Relaxed surfaces of SrBiSn2 (R-3m)

Miller indices refer to the conventional cell with roughly a = 7.0 Å, c = 50.7 Å. A slab's termination, or an adsorbate's site, needn't be the most stable one. Unless it was free, the lattice is the bulk crystal's, which may come from another functional.

A (0001) slab (6 Bi, 12 Sn and 6 Sr atoms), relaxed in r2SCAN+rVV10:
24
Lattice="7.0496 0 0 -3.5248 6.1052 0 0 0 29.3417" pbc="T T F"
Bi 1.691 0.976 7.701
Bi 5.359 0.976 7.701
Bi 3.525 4.152 7.701
Sr 0 4.07 7.976
Sn 3.525 0.293 10.465
Sn 2.016 2.906 10.465
Sn 5.033 2.906 10.465
Sr 0 0 10.713
Sn 2.007 1.159 13.28
Sn 5.042 1.159 13.28
Sn 3.525 3.787 13.28
Sr 0 4.07 13.314
Sr 0 0 16.028
Sn 3.525 0.283 16.062
Sn 2.007 2.911 16.062
Sn 5.042 2.911 16.062
Sr 0 4.07 18.629
Sn 2.016 1.164 18.877
Sn 5.033 1.164 18.877
Sn 3.525 3.777 18.877
Sr 0 0 21.365
Bi -1.691 3.094 21.64
Bi 1.691 3.094 21.64
Bi 0 6.023 21.64

A (0001) slab (6 Bi, 12 Sn and 6 Sr atoms), relaxed in r2SCAN+rVV10:
24
Lattice="7.0496 0 0 -3.5248 6.1052 0 0 0 29.5331" pbc="T T F"
Sn 0 2.323 7.832
Sn -1.513 4.944 7.832
Sn 1.513 4.944 7.832
Sr 3.525 2.035 8.023
Sr 0 0 10.483
Sn -1.525 3.19 10.52
Sn 1.525 3.19 10.52
Sn 0 5.831 10.52
Sr 3.525 2.035 13.12
Bi 0 2.034 13.354
Bi -1.763 5.088 13.354
Bi 1.763 5.088 13.354
Bi 1.761 1.017 16.179
Bi 5.288 1.017 16.179
Bi 3.525 4.071 16.179
Sr 0 4.07 16.413
Sr 0 0 19.05
Sn 3.525 0.274 19.014
Sn 2 2.916 19.014
Sn 5.05 2.916 19.014
Sr 0 4.07 21.51
Sn 2.012 1.161 21.701
Sn 5.038 1.161 21.701
Sn 3.525 3.782 21.701

A (10-11) slab (12 Bi, 24 Sn and 12 Sr atoms), relaxed in r2SCAN+rVV10:
48
Lattice="7.0496 0 0 -3.5248 16.9616 0 0 0 26.4634" pbc="T T F"
Sr -0.001 11.766 7.839
Sn 3.527 12.017 7.829
Bi -1.633 14.77 8.305
Bi 1.632 14.76 8.292
Sn 3.529 6.455 8.63
Sr 0.005 6.538 8.681
Bi 3.518 0.983 8.957
Sr -0.008 0.803 9.13
Sn 2.056 9.363 9.14
Sn 4.994 9.351 9.136
Sn 2.04 3.793 9.735
Sn 5.013 3.797 9.733
Sn -2.038 12.412 10.494
Sn 2.041 12.41 10.49
Sn 2.017 6.918 11.325
Sn 5.039 6.913 11.324
Sr 0.007 15.119 11.444
Bi 3.532 15.296 11.529
Sn 3.527 9.637 11.869
Bi 1.766 1.288 12.028
Bi 5.289 1.285 12.039
Sr 0.001 9.872 11.999
Sn 3.531 4.164 12.369
Sr 0.005 4.372 12.723
Sr 3.52 12.589 13.741
Sn -0.006 12.798 14.095
Bi -1.764 15.676 14.425
Bi 1.759 15.674 14.435
Sr 3.524 7.09 14.464
Sn -0.002 7.324 14.595
Bi -0.007 1.666 14.934
Sr 3.518 1.843 15.019
Sn -1.514 10.049 15.139
Sn 1.508 10.043 15.139
Sn 5.563 4.55 15.97
Sn 1.484 4.552 15.973
Sn -1.488 13.165 16.73
Sn 1.484 13.169 16.728
Sn -1.469 7.611 17.327
Sn 1.469 7.599 17.323
Sr 3.533 16.158 17.333
Bi 0.007 15.979 17.507
Sr 3.519 10.424 17.782
Sn -0.004 10.506 17.833
Bi 1.893 2.201 18.172
Bi 5.158 2.192 18.158
Sn -0.002 4.944 18.635
Sr 3.526 5.195 18.624

A (01-12) slab (12 Bi, 24 Sn and 12 Sr atoms), relaxed in r2SCAN+rVV10:
48
Lattice="7.0496 0 0 0 17.324 0 0 0 26.0429" pbc="T T F"
Sr 3.525 6.307 8.005
Sn 0 6.46 7.966
Sn 1.487 3.44 8.086
Sn 5.562 3.44 8.086
Bi 3.525 14.911 8.067
Sr 0 15 8.08
Bi 1.851 0.488 9.043
Bi 5.199 0.488 9.043
Sr 3.525 11.616 9.26
Sn 0 11.665 9.388
Sn 1.496 8.751 9.484
Sn 5.554 8.751 9.484
Sn 0 2.737 10.649
Sn 1.489 5.635 10.564
Sn 5.56 5.635 10.564
Bi 1.808 14.303 10.868
Bi 5.242 14.303 10.868
Sr 3.525 2.839 11.03
Sn 1.502 11.039 11.956
Sn 5.547 11.039 11.956
Sn 0 8.208 12.141
Sr 0 17.081 12.211
Sr 3.525 8.02 12.372
Bi 3.525 16.863 12.406
Bi 0 13.482 13.637
Sr 0 5.001 13.671
Sr 3.525 13.264 13.832
Sn 3.525 4.813 13.902
Sn 2.022 1.982 14.087
Sn 5.027 1.982 14.087
Sr 0 10.182 15.012
Bi 1.717 16.042 15.175
Bi 5.332 16.042 15.175
Sn 3.525 10.284 15.394
Sn 2.035 7.386 15.479
Sn 5.014 7.386 15.479
Sn 2.029 4.27 16.559
Sn 5.021 4.27 16.559
Sn 3.525 1.356 16.655
Sr 0 1.405 16.782
Bi 1.674 12.533 17
Bi 5.375 12.533 17
Sr 0 6.714 18.038
Sn 2.038 9.581 17.957
Sn 5.012 9.581 17.957
Sr 3.525 15.345 17.963
Bi 0 15.434 17.976
Sn 3.525 6.561 18.077

A (02-21) slab (24 Bi, 48 Sn and 24 Sr atoms), relaxed in r2SCAN+rVV10:
96
Lattice="7.0496 0 0 -3.5248 33.7397 0 0 0 28.767" pbc="T T F"
Sn 0.006 7.083 8.029
Sr 3.529 6.934 8.089
Sr 3.528 12.303 8.447
Sn 0.004 12.402 8.46
Sn 1.487 4.133 8.644
Sn 5.569 4.132 8.642
Sn 1.497 9.592 9.138
Sn 5.563 9.592 9.137
Bi 1.861 15.239 9.299
Bi 5.193 15.236 9.299
Bi 0.003 32.167 9.503
Sr 3.528 32.238 9.522
Bi 1.865 1.387 10.06
Bi 5.192 1.389 10.062
Bi 3.522 17.898 10.298
Sr -0.002 18.041 10.441
Sn 1.501 6.702 10.735
Sn 5.557 6.698 10.735
Sn 3.523 23.578 10.797
Sr -0.002 23.644 10.887
Sn 1.484 12.275 11.129
Sn 5.571 12.277 11.129
Sr 0.001 29.082 11.189
Sn 0.002 3.9 11.298
Sn 3.526 29.173 11.317
Sn -2.047 20.784 11.492
Sn 2.044 20.786 11.484
Sr 3.526 4.01 11.674
Sn 0.005 9.455 11.851
Sn -2.044 26.291 11.909
Sn 2.044 26.289 11.908
Sr 3.529 9.364 12.078
Sr 3.525 14.84 12.415
Bi 0.001 14.966 12.409
Bi -1.724 31.961 12.388
Bi 1.728 31.963 12.387
Sr -0.001 1.2 13.315
Bi -1.753 17.86 13.371
Bi 1.745 17.861 13.375
Bi 3.523 0.963 13.514
Sn -2.036 23.425 13.525
Sn 2.032 23.422 13.526
Sr 0 6.575 13.899
Sn -2.018 28.921 13.944
Sn 2.022 28.925 13.943
Sn 3.529 6.499 14.144
Sn 3.519 20.548 14.152
Sr 0.004 11.885 14.296
Sr -0.004 20.75 14.471
Sn 3.531 12.087 14.615
Sn 3.521 26.135 14.623
Sn 2.018 3.714 14.823
Sn 5.028 3.71 14.824
Sr 0 26.06 14.868
Sn 2.036 9.21 15.242
Sn 5.017 9.213 15.241
Bi 3.526 31.672 15.253
Bi 1.753 14.775 15.396
Bi 5.304 14.774 15.392
Sr 0.001 31.435 15.452
Bi 1.724 0.674 16.379
Bi 5.321 0.672 16.38
Bi -0.001 17.669 16.358
Sr 3.525 17.795 16.352
Sr 3.52 23.271 16.689
Sn 2.044 6.344 16.858
Sn 5.005 6.346 16.859
Sn -0.005 23.18 16.916
Sr 3.524 28.625 17.093
Sn 5.005 11.849 17.283
Sn 2.047 11.851 17.275
Sn 3.524 3.462 17.45
Sn -0.002 28.735 17.469
Sr -0.001 3.553 17.578
Sn -1.484 20.36 17.638
Sn 1.479 20.358 17.638
Sr 0.002 8.991 17.88
Sn 3.526 9.057 17.97
Sn -1.501 25.933 18.032
Sn 1.493 25.937 18.032
Sr 0.002 14.594 18.327
Bi 3.528 14.737 18.469
Bi -1.865 31.248 18.707
Bi 1.857 31.245 18.705
Sr 3.522 0.397 19.245
Bi -0.003 0.468 19.264
Bi 1.856 17.399 19.468
Bi 5.189 17.396 19.468
Sn -1.497 23.043 19.629
Sn 1.487 23.043 19.63
Sn -1.487 28.502 20.123
Sn 1.481 28.503 20.125
Sn -0.004 20.233 20.307
Sr 3.522 20.332 20.32
Sn -0.006 25.552 20.738
Sr 3.521 25.701 20.678
